Relaxed point defects in IrSnS (P21/c)

Each is one defect in a periodic cell, named by the atoms that it adds and removes. Nearby atoms may have rearranged, and its site needn't be the most stable one. Unless it was free, the lattice is the bulk crystal's, which may come from another functional.

Sn in place of one S atom (Ir24S23Sn25, charge -1, atomic moments summing to 0.8 μB), loosely relaxed in r2SCAN:
72
Lattice="1.4889 0 11.692 8.6449 -6.1999 -5.7164 8.6449 6.1999 -5.7164" pbc="T T T"
S 15.939 -0.8 -10.398
Sn 14.195 0.812 -9.263
Ir 13.95 -0.164 -6.781
Sn 16.319 0.817 -6.687
Sn 12.983 2.248 -6.401
Sn 10.56 -2.263 -4.995
Sn 10.571 3.914 -4.992
S 7.273 -0.799 -4.698
S 13.487 -0.821 -4.564
Ir 9.45 0.109 -4.607
Ir 15.64 0.047 -4.346
Ir 6.654 -3.011 -3.999
Ir 6.644 3.191 -3.972
S 8.844 -3.891 -3.925
Ir 12.883 -3.03 -3.881
S 8.816 2.297 -3.895
Ir 12.91 3.181 -3.899
Sn 5.544 0.823 -3.591
Sn 11.811 0.817 -3.518
Sn 9.489 5.288 -2.154
Sn 9.404 -0.716 -2.069
Sn 15.626 -0.845 -1.904
Ir 8.317 -3.056 -1.776
S 6.108 -2.282 -1.795
S 6.047 3.9 -1.777
S 12.355 -2.278 -1.691
Ir 8.25 3 -1.679
S 12.365 3.904 -1.684
Ir 5.448 -0.091 -1.077
Ir 11.734 -0.063 -0.989
S 7.615 0.832 -0.967
Ir 17.99 -0.091 -0.909
S 13.905 0.818 -0.871
Sn 4.327 2.27 -0.689
Sn 10.62 -3.912 -0.643
Sn 10.609 2.289 -0.605
Sn 8.181 -2.264 0.798
Sn 8.141 3.94 0.845
Sn 14.428 -2.269 0.933
S 4.893 -0.827 1.117
Ir 0.837 0.083 1.09
S 11.152 -0.799 1.204
Ir 7.053 0.091 1.214
Ir 13.318 0.1 1.314
Ir 10.514 -3.02 1.886
S 6.415 2.287 1.936
Ir 10.514 3.193 1.894
S 6.442 -3.93 1.951
S 12.69 -3.916 1.999
S 12.694 2.295 2.01
Sn 3.163 0.814 2.206
Sn 9.385 -5.381 2.267
Sn 9.405 0.834 2.285
Sn 6.983 -0.834 3.724
Sn 13.171 -0.836 3.8
Ir 5.878 -3.186 4.128
S 9.947 -2.297 4.089
Ir 5.871 3 4.146
S 9.957 3.911 4.097
Ir 12.112 -3.198 4.184
Ir 12.131 3.014 4.196
Ir 3.117 -0.102 4.715
Ir 9.319 -0.083 4.795
S 5.265 0.8 4.819
S 11.485 0.817 4.89
Sn 8.225 -3.938 5.193
Sn 8.223 2.28 5.204
Sn 5.796 -2.28 6.639
S 2.504 -0.801 6.913
Ir 4.69 0.086 7.017
Sn 4.601 -0.831 9.52
S 2.867 0.795 10.594

Ir in place of one Sn atom (Ir25S24Sn23, charge -1, atomic moments summing to 1.8 μB), relaxed in r2SCAN:
72
Lattice="1.4889 0 11.692 8.6449 -6.1999 -5.7164 8.6449 6.1999 -5.7164" pbc="T T T"
S 15.937 -0.799 -10.383
Sn 14.198 0.831 -9.299
Ir 14.113 -0.083 -6.79
S 16.285 0.812 -6.697
Sn 12.999 2.277 -6.397
Ir 10.451 -2.471 -4.893
Sn 10.546 3.908 -4.947
S 7.259 -0.807 -4.666
S 13.52 -0.808 -4.606
Ir 9.448 0.033 -4.569
Ir 15.704 0.086 -4.483
Ir 6.643 -2.996 -3.971
Ir 6.66 3.181 -3.973
S 8.912 -3.738 -3.923
Ir 12.877 -3.01 -3.92
S 8.83 2.248 -3.882
Ir 12.893 3.18 -3.881
Sn 5.537 0.828 -3.572
Sn 11.797 0.793 -3.501
Sn 9.398 -0.854 -2.071
Sn 9.368 5.38 -2.071
Sn 15.619 -0.823 -1.968
S 6.085 -2.297 -1.76
S 6.098 3.912 -1.781
Ir 8.265 -3.19 -1.668
S 12.329 -2.293 -1.683
Ir 8.271 3.004 -1.676
S 12.344 3.908 -1.679
Ir 5.454 -0.081 -1.063
Ir 11.721 -0.086 -0.97
S 7.63 0.8 -0.969
Ir 17.974 -0.084 -0.899
S 13.887 0.81 -0.871
Sn 4.355 2.282 -0.674
Sn 10.612 -3.919 -0.589
Sn 10.61 2.272 -0.59
Sn 8.164 -2.277 0.847
Sn 8.166 3.921 0.84
Sn 14.431 -2.274 0.943
S 4.883 -0.809 1.136
Ir 0.823 0.097 1.128
S 11.147 -0.808 1.23
Ir 7.052 0.09 1.232
Ir 13.326 0.087 1.334
S 6.429 -3.911 1.94
Ir 10.506 -3.009 1.914
S 6.405 2.308 1.933
Ir 10.515 3.185 1.926
S 12.691 2.287 2.032
S 12.691 -3.891 2.059
Sn 3.144 0.832 2.227
Sn 9.404 -5.365 2.308
Sn 9.404 0.82 2.314
Sn 6.981 -0.823 3.747
Sn 13.24 -0.829 3.874
Ir 5.873 -3.188 4.14
S 9.956 3.908 4.121
S 9.976 -2.297 4.16
Ir 5.876 3.014 4.153
Ir 12.132 3.012 4.228
Ir 12.172 -3.196 4.259
Ir 3.071 -0.087 4.741
Ir 9.322 -0.084 4.825
S 5.241 0.813 4.845
S 11.5 0.797 4.934
Sn 8.233 -3.916 5.221
Sn 8.218 2.274 5.207
Sn 5.781 -2.276 6.65
S 2.504 -0.806 6.942
Ir 4.677 0.087 7.047
Sn 4.601 -0.831 9.553
S 2.862 0.79 10.619

Ir in place of one Sn atom (Ir25S24Sn23, charge -3), loosely relaxed in r2SCAN:
72
Lattice="1.4889 0 11.692 8.6449 -6.1999 -5.7164 8.6449 6.1999 -5.7164" pbc="T T T"
S 15.926 -0.795 -10.397
Sn 14.182 0.829 -9.309
Ir 14.109 -0.079 -6.797
S 16.291 0.812 -6.702
Sn 12.995 2.275 -6.4
Sn 10.537 3.909 -4.949
Ir 10.49 -2.468 -4.757
S 7.247 -0.803 -4.681
S 13.513 -0.811 -4.61
Ir 9.44 0.035 -4.563
Ir 15.699 0.086 -4.474
S 8.884 -3.726 -3.966
Ir 6.601 -2.995 -3.989
Ir 6.654 3.182 -3.969
Ir 12.922 -2.999 -3.923
S 8.831 2.25 -3.879
Ir 12.875 3.178 -3.884
Sn 5.527 0.831 -3.569
Sn 11.787 0.795 -3.507
Sn 9.406 -0.876 -2.086
Sn 9.372 5.383 -2.071
Sn 15.626 -0.828 -1.958
S 6.066 -2.308 -1.777
S 6.117 3.918 -1.773
Ir 8.252 -3.203 -1.705
S 12.331 -2.284 -1.707
Ir 8.284 3.01 -1.669
S 12.349 3.908 -1.679
Ir 5.469 -0.083 -1.065
Ir 11.723 -0.076 -0.986
S 7.645 0.792 -0.969
Ir 17.982 -0.069 -0.923
S 13.893 0.806 -0.864
Sn 4.426 2.275 -0.653
Sn 10.61 -3.92 -0.646
Sn 10.615 2.272 -0.593
Sn 8.12 -2.274 0.814
Sn 8.169 3.931 0.846
Sn 14.386 -2.315 0.984
S 4.88 -0.806 1.133
Ir 0.818 0.091 1.135
S 11.114 -0.828 1.19
Ir 7.049 0.09 1.23
Ir 13.313 0.066 1.346
Ir 10.426 -2.999 1.753
S 6.415 -3.909 1.928
S 6.434 2.323 1.945
Ir 10.51 3.182 1.92
S 12.682 2.275 2.029
S 12.622 -3.861 2.161
Sn 3.14 0.855 2.215
Sn 9.398 -5.34 2.283
Sn 9.407 0.807 2.306
Sn 6.996 -0.828 3.742
Sn 13.239 -0.849 3.895
Ir 5.879 -3.187 4.135
S 10.009 -2.324 4.126
S 9.96 3.915 4.116
Ir 5.902 3.007 4.2
Ir 12.139 3.018 4.228
Ir 12.254 -3.21 4.464
Ir 3.074 -0.083 4.721
Ir 9.327 -0.082 4.813
S 5.25 0.814 4.864
S 11.506 0.791 4.937
Sn 8.266 -3.888 5.193
Sn 8.234 2.272 5.214
Sn 5.765 -2.276 6.641
S 2.499 -0.801 6.933
Ir 4.67 0.079 7.059
Sn 4.608 -0.819 9.562
S 2.89 0.802 10.656

Ir in place of one Sn atom (Ir25S24Sn23, charge -2, atomic moments summing to 0.9 μB), loosely relaxed in r2SCAN:
72
Lattice="1.4889 0 11.692 8.6449 -6.1999 -5.7164 8.6449 6.1999 -5.7164" pbc="T T T"
S 15.928 -0.796 -10.389
Sn 14.187 0.833 -9.311
Ir 14.116 -0.08 -6.794
S 16.291 0.814 -6.709
Sn 12.994 2.273 -6.401
Sn 10.541 3.91 -4.949
Ir 10.461 -2.45 -4.826
S 7.254 -0.802 -4.678
S 13.519 -0.807 -4.61
Ir 9.444 0.044 -4.563
Ir 15.705 0.084 -4.487
Ir 6.635 -2.994 -3.991
Ir 6.653 3.18 -3.97
S 8.911 -3.74 -3.939
Ir 12.891 -3 -3.903
S 8.827 2.254 -3.883
Ir 12.878 3.177 -3.886
Sn 5.526 0.829 -3.571
Sn 11.795 0.795 -3.499
Sn 9.403 -0.858 -2.076
Sn 9.373 5.378 -2.072
Sn 15.626 -0.819 -1.963
S 6.08 -2.307 -1.775
S 6.116 3.913 -1.772
Ir 8.258 -3.194 -1.706
S 12.332 -2.285 -1.688
Ir 8.283 3.006 -1.675
S 12.35 3.903 -1.679
Ir 5.471 -0.091 -1.066
Ir 11.724 -0.078 -0.975
S 7.643 0.795 -0.967
Ir 17.982 -0.071 -0.906
S 13.894 0.804 -0.857
Sn 4.421 2.27 -0.654
Sn 10.611 -3.929 -0.633
Sn 10.617 2.273 -0.588
Sn 8.122 -2.274 0.821
Sn 8.17 3.924 0.843
Sn 14.39 -2.305 0.981
S 4.881 -0.812 1.133
Ir 0.821 0.093 1.132
S 11.117 -0.827 1.202
Ir 7.045 0.091 1.232
Ir 13.312 0.072 1.353
Ir 10.429 -3 1.765
S 6.414 -3.912 1.927
S 6.413 2.316 1.941
Ir 10.513 3.183 1.926
S 12.686 2.283 2.033
S 12.63 -3.861 2.152
Sn 3.146 0.838 2.218
Sn 9.403 -5.347 2.289
Sn 9.403 0.811 2.309
Sn 6.991 -0.832 3.744
Sn 13.244 -0.845 3.896
Ir 5.877 -3.195 4.135
S 9.997 -2.318 4.117
S 9.958 3.917 4.117
Ir 5.878 3.017 4.174
Ir 12.131 3.016 4.229
Ir 12.244 -3.209 4.454
Ir 3.074 -0.09 4.723
Ir 9.324 -0.079 4.823
S 5.244 0.813 4.855
S 11.501 0.792 4.931
Sn 8.263 -3.888 5.19
Sn 8.222 2.278 5.21
Sn 5.776 -2.274 6.641
S 2.502 -0.804 6.932
Ir 4.67 0.084 7.054
Sn 4.608 -0.828 9.554
S 2.886 0.794 10.646

Ir in place of one S atom (Ir25S23Sn24, charge +1, atomic moments summing to 1.8 μB), loosely relaxed in r2SCAN:
72
Lattice="1.4889 0 11.692 8.6449 -6.1999 -5.7164 8.6449 6.1999 -5.7164" pbc="T T T"
S 15.927 -0.812 -10.385
Sn 14.223 0.829 -9.252
Ir 14.116 -0.126 -6.735
Ir 16.497 0.782 -6.746
Sn 13.009 2.273 -6.382
Sn 10.57 -2.253 -4.971
Sn 10.562 3.922 -4.976
S 7.28 -0.792 -4.674
S 13.507 -0.813 -4.552
Ir 9.452 0.105 -4.585
Ir 15.668 0.09 -4.462
Ir 6.646 -2.989 -3.982
Ir 6.645 3.19 -3.959
S 8.822 -3.871 -3.899
Ir 12.905 -3.013 -3.875
S 8.818 2.292 -3.876
Ir 12.905 3.2 -3.881
Sn 5.532 0.83 -3.577
Sn 11.799 0.838 -3.486
Sn 9.393 -0.765 -2.061
Sn 9.426 5.279 -2.122
Sn 15.62 -0.842 -1.943
S 6.076 -2.238 -1.791
S 6.059 3.887 -1.769
Ir 8.239 -3.12 -1.718
S 12.333 -2.302 -1.684
Ir 8.255 2.966 -1.664
S 12.353 3.903 -1.675
Ir 5.447 -0.083 -1.063
Ir 11.728 -0.095 -0.971
S 7.624 0.802 -0.952
Ir 17.973 -0.094 -0.884
S 13.896 0.809 -0.865
Sn 4.33 2.268 -0.67
Sn 10.567 -3.96 -0.574
Sn 10.615 2.265 -0.581
Sn 8.16 3.922 0.837
Sn 8.168 -2.265 0.861
Sn 14.43 -2.272 0.936
S 4.884 -0.804 1.137
Ir 0.812 0.092 1.121
S 11.164 -0.811 1.228
Ir 7.053 0.091 1.235
Ir 13.332 0.096 1.333
Ir 10.513 -3.015 1.916
S 6.427 2.286 1.946
Ir 10.517 3.191 1.914
S 6.424 -3.909 1.953
S 12.693 -3.905 2.026
S 12.697 2.293 2.025
Sn 3.158 0.826 2.225
Sn 9.402 -5.385 2.323
Sn 9.412 0.827 2.314
Sn 6.981 -0.827 3.752
Sn 13.237 -0.832 3.829
Ir 5.868 -3.192 4.138
S 9.954 -2.29 4.12
Ir 5.856 3 4.144
S 9.964 3.906 4.121
Ir 12.12 -3.19 4.215
Ir 12.136 3.009 4.216
Ir 3.094 -0.106 4.736
Ir 9.333 -0.086 4.824
S 5.247 0.806 4.843
S 11.51 0.813 4.919
Sn 8.215 -3.927 5.208
Sn 8.219 2.273 5.214
Sn 5.778 -2.273 6.648
S 2.503 -0.815 6.933
Ir 4.669 0.094 7.038
Sn 4.589 -0.824 9.548
S 2.857 0.808 10.634

Ir in place of one S atom (Ir25S23Sn24, charge +3), loosely relaxed in r2SCAN:
72
Lattice="1.4889 0 11.692 8.6449 -6.1999 -5.7164 8.6449 6.1999 -5.7164" pbc="T T T"
S 15.929 -0.815 -10.391
Sn 14.228 0.833 -9.271
Ir 14.186 -0.109 -6.748
Ir 16.61 0.78 -6.68
Sn 13.008 2.267 -6.383
Sn 10.57 -2.252 -4.966
Sn 10.559 3.915 -4.978
S 7.278 -0.801 -4.682
S 13.513 -0.81 -4.569
Ir 9.444 0.095 -4.582
Ir 15.659 0.118 -4.466
Ir 6.657 -2.987 -3.992
Ir 6.649 3.192 -3.966
S 8.816 -3.885 -3.893
Ir 12.915 -3.003 -3.883
S 8.812 2.281 -3.876
Ir 12.907 3.202 -3.88
Sn 5.525 0.835 -3.581
Sn 11.792 0.84 -3.492
Sn 9.418 5.245 -2.153
Sn 9.39 -0.764 -2.042
Sn 15.624 -0.852 -1.944
S 6.072 -2.218 -1.803
S 6.057 3.9 -1.792
Ir 8.185 -3.15 -1.724
S 12.333 -2.3 -1.693
Ir 8.25 2.948 -1.667
S 12.343 3.899 -1.678
Ir 5.447 -0.087 -1.063
Ir 11.725 -0.1 -0.97
Ir 17.982 -0.102 -0.897
S 7.614 0.799 -0.94
S 13.891 0.809 -0.856
Sn 4.335 2.275 -0.679
Sn 10.566 -3.953 -0.571
Sn 10.611 2.26 -0.579
Sn 8.156 3.923 0.831
Sn 8.168 -2.259 0.866
Sn 14.426 -2.269 0.938
S 4.878 -0.807 1.136
Ir 0.804 0.095 1.117
S 11.17 -0.81 1.233
Ir 7.042 0.091 1.242
Ir 13.328 0.099 1.34
Ir 10.518 -2.997 1.91
S 6.427 2.285 1.948
Ir 10.519 3.198 1.913
S 6.4 -3.928 1.975
S 12.688 -3.903 2.031
S 12.692 2.293 2.032
Sn 3.155 0.835 2.224
Sn 9.411 -5.376 2.319
Sn 9.409 0.833 2.321
Sn 6.98 -0.823 3.763
Sn 13.26 -0.825 3.841
Ir 5.862 -3.199 4.142
S 9.959 -2.281 4.115
Ir 5.847 2.994 4.143
S 9.969 3.905 4.119
Ir 12.117 -3.187 4.218
Ir 12.129 3.003 4.218
Ir 3.085 -0.103 4.732
Ir 9.334 -0.092 4.828
S 5.236 0.808 4.851
S 11.509 0.812 4.93
Sn 8.22 -3.931 5.198
Sn 8.214 2.264 5.208
Sn 5.775 -2.265 6.656
S 2.506 -0.816 6.933
Ir 4.658 0.101 7.038
Sn 4.582 -0.83 9.552
S 2.861 0.82 10.641

Ir in place of one S atom (Ir25S23Sn24, charge -1), loosely relaxed in r2SCAN:
72
Lattice="1.4889 0 11.692 8.6449 -6.1999 -5.7164 8.6449 6.1999 -5.7164" pbc="T T T"
S 15.935 -0.804 -10.4
Sn 14.244 0.815 -9.208
Ir 14.041 -0.163 -6.751
Ir 16.489 0.855 -6.721
Sn 13.016 2.251 -6.402
Sn 10.564 -2.255 -4.989
Sn 10.569 3.931 -4.99
S 7.28 -0.786 -4.697
Ir 9.455 0.119 -4.612
S 13.501 -0.819 -4.548
Ir 15.657 0.067 -4.454
Ir 6.64 -2.996 -4.002
Ir 6.645 3.192 -3.983
S 8.825 -3.871 -3.91
Ir 12.888 -3.028 -3.877
S 8.824 2.309 -3.895
Ir 12.91 3.193 -3.904
Sn 5.538 0.834 -3.595
Sn 11.808 0.827 -3.507
Sn 9.394 -0.745 -2.093
Sn 9.381 5.357 -2.093
Sn 15.615 -0.843 -1.955
Ir 8.261 -3.062 -1.752
S 6.083 -2.238 -1.802
S 6.056 3.897 -1.78
S 12.314 -2.315 -1.687
Ir 8.253 2.991 -1.682
S 12.361 3.899 -1.698
Ir 5.442 -0.076 -1.079
Ir 11.724 -0.087 -0.991
S 7.618 0.819 -0.975
Ir 17.975 -0.098 -0.908
S 13.898 0.807 -0.879
Sn 4.327 2.276 -0.682
Sn 10.516 -4.025 -0.584
Sn 10.609 2.277 -0.61
Sn 8.171 -2.267 0.821
Sn 8.156 3.936 0.814
Sn 14.43 -2.269 0.921
S 4.887 -0.807 1.118
Ir 0.82 0.088 1.098
S 11.161 -0.816 1.207
Ir 7.053 0.095 1.216
Ir 13.333 0.094 1.315
S 6.439 -3.906 1.927
Ir 10.504 -3.03 1.893
S 6.42 2.292 1.929
Ir 10.516 3.185 1.89
S 12.691 -3.913 2.004
S 12.701 2.286 2.008
Sn 3.15 0.813 2.215
Sn 9.376 -5.398 2.278
Sn 9.412 0.826 2.286
Sn 6.981 -0.828 3.729
Sn 13.223 -0.838 3.805
Ir 5.878 -3.192 4.118
S 9.948 -2.297 4.101
Ir 5.859 3.003 4.135
S 9.965 3.903 4.097
Ir 12.117 -3.191 4.194
Ir 12.141 3.011 4.2
Ir 3.121 -0.128 4.714
Ir 9.327 -0.083 4.796
S 5.255 0.802 4.817
S 11.505 0.815 4.89
Sn 8.214 -3.941 5.201
Sn 8.22 2.278 5.195
Sn 5.783 -2.282 6.631
S 2.502 -0.817 6.901
Ir 4.686 0.087 7.028
Sn 4.59 -0.824 9.524
S 2.857 0.803 10.603

Ir in place of one S atom (Ir25S23Sn24, charge -3), loosely relaxed in r2SCAN:
72
Lattice="1.4889 0 11.692 8.6449 -6.1999 -5.7164 8.6449 6.1999 -5.7164" pbc="T T T"
S 15.956 -0.81 -10.393
Sn 14.313 0.836 -9.187
Ir 13.961 -0.174 -6.832
Ir 16.481 0.78 -6.636
Sn 13.021 2.24 -6.393
Sn 10.572 -2.252 -4.97
Sn 10.586 3.923 -4.965
S 7.278 -0.776 -4.69
S 13.547 -0.798 -4.586
Ir 9.464 0.125 -4.598
Ir 15.699 0.069 -4.264
Ir 6.641 -2.975 -4.011
Ir 6.649 3.185 -3.968
S 8.847 -3.864 -3.874
Ir 12.896 -3.023 -3.87
S 8.83 2.308 -3.871
Ir 12.923 3.18 -3.897
Sn 5.542 0.831 -3.58
Sn 11.842 0.799 -3.519
Sn 9.399 -0.754 -2.083
Sn 9.361 5.362 -2.082
Sn 15.615 -0.852 -1.873
Ir 8.254 -3.044 -1.755
S 6.084 -2.253 -1.778
S 6.031 3.905 -1.787
S 12.305 -2.328 -1.674
Ir 8.244 3.001 -1.655
S 12.355 3.893 -1.685
Ir 5.44 -0.074 -1.063
Ir 11.728 -0.078 -0.996
S 7.615 0.823 -0.956
Ir 17.995 -0.097 -0.881
S 13.908 0.818 -0.84
Sn 4.324 2.281 -0.669
Sn 10.394 -4.1 -0.554
Sn 10.607 2.279 -0.603
Sn 8.172 -2.278 0.821
Sn 14.429 -2.258 0.945
Sn 8.158 3.969 0.851
S 4.892 -0.814 1.137
Ir 0.846 0.079 1.113
S 11.158 -0.804 1.206
Ir 7.054 0.09 1.233
Ir 13.323 0.104 1.332
Ir 10.513 -3.024 1.91
Ir 10.52 3.182 1.901
S 6.464 -3.924 1.979
S 12.689 -3.908 2.013
S 6.423 2.296 1.952
S 12.711 2.286 2.032
Sn 3.156 0.821 2.241
Sn 9.406 -5.386 2.273
Sn 9.413 0.826 2.289
Sn 6.977 -0.826 3.744
Sn 13.186 -0.835 3.808
S 9.945 -2.288 4.106
S 9.964 3.909 4.111
Ir 5.882 -3.182 4.153
Ir 12.112 -3.191 4.21
Ir 5.857 2.998 4.167
Ir 12.143 3.017 4.222
Ir 3.119 -0.139 4.727
Ir 9.317 -0.07 4.798
S 5.246 0.798 4.83
S 11.495 0.823 4.9
Sn 8.227 -3.937 5.214
Sn 8.217 2.284 5.208
Sn 5.79 -2.279 6.654
S 2.52 -0.826 6.918
Ir 4.695 0.085 7.049
Sn 4.597 -0.825 9.542
S 2.867 0.801 10.618

Ir in place of one S atom (Ir25S23Sn24, charge +2, atomic moments summing to 0.9 μB), loosely relaxed in r2SCAN:
72
Lattice="1.4889 0 11.692 8.6449 -6.1999 -5.7164 8.6449 6.1999 -5.7164" pbc="T T T"
S 15.927 -0.818 -10.387
Sn 14.217 0.831 -9.275
Ir 14.162 -0.109 -6.751
Ir 16.592 0.799 -6.669
Sn 13.011 2.267 -6.382
Sn 10.571 -2.254 -4.972
Sn 10.557 3.919 -4.979
S 7.279 -0.799 -4.684
S 13.513 -0.81 -4.565
Ir 9.448 0.098 -4.588
Ir 15.656 0.101 -4.46
Ir 6.652 -2.988 -3.986
Ir 6.65 3.188 -3.964
S 8.816 -3.879 -3.894
Ir 12.912 -3.007 -3.879
S 8.816 2.282 -3.875
Ir 12.901 3.205 -3.881
Sn 5.527 0.832 -3.578
Sn 11.796 0.84 -3.489
Sn 9.392 -0.763 -2.054
Sn 9.415 5.263 -2.131
Sn 15.625 -0.849 -1.94
S 6.073 -2.22 -1.794
S 6.065 3.898 -1.782
Ir 8.198 -3.135 -1.731
S 12.335 -2.302 -1.69
Ir 8.252 2.952 -1.666
S 12.344 3.901 -1.676
Ir 5.443 -0.081 -1.062
Ir 11.726 -0.099 -0.972
Ir 17.979 -0.099 -0.884
S 7.615 0.799 -0.949
S 13.893 0.81 -0.862
Sn 4.334 2.278 -0.678
Sn 10.564 -3.957 -0.571
Sn 10.612 2.259 -0.578
Sn 8.159 3.923 0.837
Sn 8.166 -2.262 0.869
Sn 14.429 -2.273 0.937
S 4.878 -0.802 1.137
Ir 0.805 0.096 1.125
S 11.168 -0.811 1.232
Ir 7.047 0.091 1.236
Ir 13.332 0.095 1.33
Ir 10.516 -3.008 1.911
S 6.426 2.281 1.949
Ir 10.517 3.19 1.914
S 6.411 -3.916 1.962
S 12.693 -3.903 2.026
S 12.694 2.291 2.026
Sn 3.155 0.832 2.228
Sn 9.408 -5.388 2.321
Sn 9.41 0.827 2.313
Sn 6.976 -0.824 3.754
Sn 13.256 -0.827 3.834
Ir 5.86 -3.193 4.141
S 9.954 -2.287 4.113
Ir 5.852 2.996 4.145
S 9.965 3.906 4.118
Ir 12.121 -3.186 4.213
Ir 12.133 3.005 4.216
Ir 3.091 -0.106 4.736
Ir 9.334 -0.092 4.822
S 5.242 0.811 4.849
S 11.509 0.812 4.92
Sn 8.216 -3.928 5.202
Sn 8.22 2.268 5.211
Sn 5.774 -2.272 6.653
S 2.505 -0.821 6.932
Ir 4.665 0.096 7.039
Sn 4.581 -0.827 9.552
S 2.856 0.817 10.64

Ir in place of one S atom (Ir25S23Sn24, charge -2, atomic moments summing to 1 μB), loosely relaxed in r2SCAN:
72
Lattice="1.4889 0 11.692 8.6449 -6.1999 -5.7164 8.6449 6.1999 -5.7164" pbc="T T T"
S 15.944 -0.805 -10.411
Sn 14.265 0.829 -9.226
Ir 13.998 -0.156 -6.828
Ir 16.557 0.83 -6.571
Sn 13.017 2.246 -6.413
Sn 10.563 -2.256 -4.988
Sn 10.577 3.927 -4.988
S 7.278 -0.779 -4.702
S 13.521 -0.809 -4.582
Ir 9.455 0.121 -4.613
Ir 15.673 0.054 -4.327
Ir 6.642 -2.986 -4.021
Ir 6.647 3.19 -3.983
S 8.829 -3.878 -3.904
Ir 12.885 -3.029 -3.884
S 8.826 2.31 -3.891
Ir 12.916 3.182 -3.91
Sn 5.539 0.835 -3.598
Sn 11.826 0.805 -3.528
Sn 9.39 -0.756 -2.096
Sn 9.364 5.371 -2.091
Sn 15.613 -0.85 -1.901
Ir 8.243 -3.068 -1.769
S 6.079 -2.245 -1.809
S 6.045 3.912 -1.796
S 12.307 -2.32 -1.693
Ir 8.245 3.003 -1.677
S 12.354 3.896 -1.703
Ir 5.441 -0.074 -1.082
Ir 11.721 -0.082 -1.005
S 7.615 0.823 -0.976
Ir 17.985 -0.098 -0.908
S 13.895 0.815 -0.869
Sn 4.327 2.282 -0.688
Sn 10.473 -4.053 -0.577
Sn 10.604 2.279 -0.618
Sn 8.169 -2.276 0.809
Sn 8.151 3.946 0.832
Sn 14.427 -2.265 0.927
S 4.889 -0.815 1.114
Ir 0.831 0.082 1.095
S 11.158 -0.807 1.198
Ir 7.051 0.089 1.213
Ir 13.326 0.1 1.313
Ir 10.51 -3.021 1.892
S 6.413 2.29 1.931
Ir 10.517 3.183 1.885
S 6.448 -3.92 1.951
S 12.688 -3.911 2
S 12.704 2.287 2.01
Sn 3.152 0.812 2.216
Sn 9.396 -5.389 2.251
Sn 9.41 0.826 2.278
Sn 6.979 -0.825 3.726
Sn 13.206 -0.834 3.801
Ir 5.875 -3.185 4.123
S 9.945 -2.291 4.093
Ir 5.855 2.999 4.143
S 9.962 3.908 4.091
Ir 12.113 -3.19 4.192
Ir 12.139 3.015 4.199
Ir 3.124 -0.135 4.71
Ir 9.322 -0.076 4.791
S 5.253 0.8 4.813
S 11.498 0.821 4.888
Sn 8.218 -3.94 5.192
Sn 8.218 2.282 5.193
Sn 5.786 -2.282 6.631
S 2.514 -0.823 6.897
Ir 4.69 0.084 7.025
Sn 4.592 -0.823 9.524
S 2.861 0.802 10.599

S in place of one Sn atom (Ir24S25Sn23, charge -2), loosely relaxed in r2SCAN:
72
Lattice="1.4889 0 11.692 8.6449 -6.1999 -5.7164 8.6449 6.1999 -5.7164" pbc="T T T"
S 15.92 -0.831 -10.403
Sn 14.174 0.813 -9.324
Ir 14.121 -0.065 -6.805
S 16.294 0.805 -6.67
Sn 12.989 2.277 -6.395
S 10.579 -2.256 -4.99
Sn 10.531 3.906 -4.938
S 7.261 -0.829 -4.705
S 13.5 -0.798 -4.653
Ir 9.536 -0.078 -4.586
Ir 15.682 0.06 -4.47
Ir 12.696 -2.942 -4.132
Ir 6.647 -3.018 -4.006
Ir 6.703 3.158 -3.951
S 8.775 -3.936 -3.852
S 8.856 2.175 -3.865
Ir 12.868 3.177 -3.874
Sn 5.535 0.82 -3.578
Sn 11.815 0.795 -3.482
Sn 9.41 -0.866 -2.033
Sn 9.386 5.366 -2.034
Sn 15.628 -0.846 -1.928
S 6.093 -2.304 -1.774
S 6.133 3.909 -1.79
Ir 8.255 -3.205 -1.71
S 12.374 -2.289 -1.733
S 12.351 3.922 -1.67
Ir 8.302 2.986 -1.645
Ir 5.472 -0.109 -1.08
Ir 11.72 -0.064 -0.971
Ir 17.992 -0.063 -0.909
S 7.648 0.789 -0.942
S 13.892 0.806 -0.855
Sn 10.665 -3.879 -0.652
Sn 4.441 2.259 -0.737
Sn 10.625 2.279 -0.57
Sn 8.093 -2.261 0.83
Sn 8.104 3.877 0.885
Sn 14.383 -2.318 1.052
S 4.847 -0.808 1.131
S 11.092 -0.825 1.185
Ir 0.779 0.124 1.169
Ir 6.997 0.097 1.244
Ir 13.301 0.07 1.365
Ir 10.391 -2.986 1.735
S 6.397 -3.915 1.931
Ir 10.491 3.184 1.939
S 12.668 2.287 2.033
S 6.233 2.379 1.999
S 12.585 -3.839 2.25
Sn 3.143 0.864 2.222
Sn 9.391 -5.347 2.273
Sn 9.365 0.819 2.303
Sn 6.974 -0.805 3.757
Sn 13.251 -0.822 3.87
Ir 5.871 -3.18 4.135
S 9.971 -2.321 4.096
S 9.973 3.928 4.133
Ir 12.133 3.02 4.237
Ir 5.965 3.002 4.356
Ir 12.222 -3.143 4.557
Ir 3.093 -0.062 4.719
Ir 9.339 -0.1 4.822
S 5.279 0.844 4.927
S 11.49 0.792 4.902
Sn 8.261 -3.884 5.158
Sn 8.276 2.261 5.227
Sn 5.763 -2.276 6.641
S 2.49 -0.798 6.935
Ir 4.663 0.072 7.086
Sn 4.6 -0.822 9.577
S 2.892 0.821 10.697
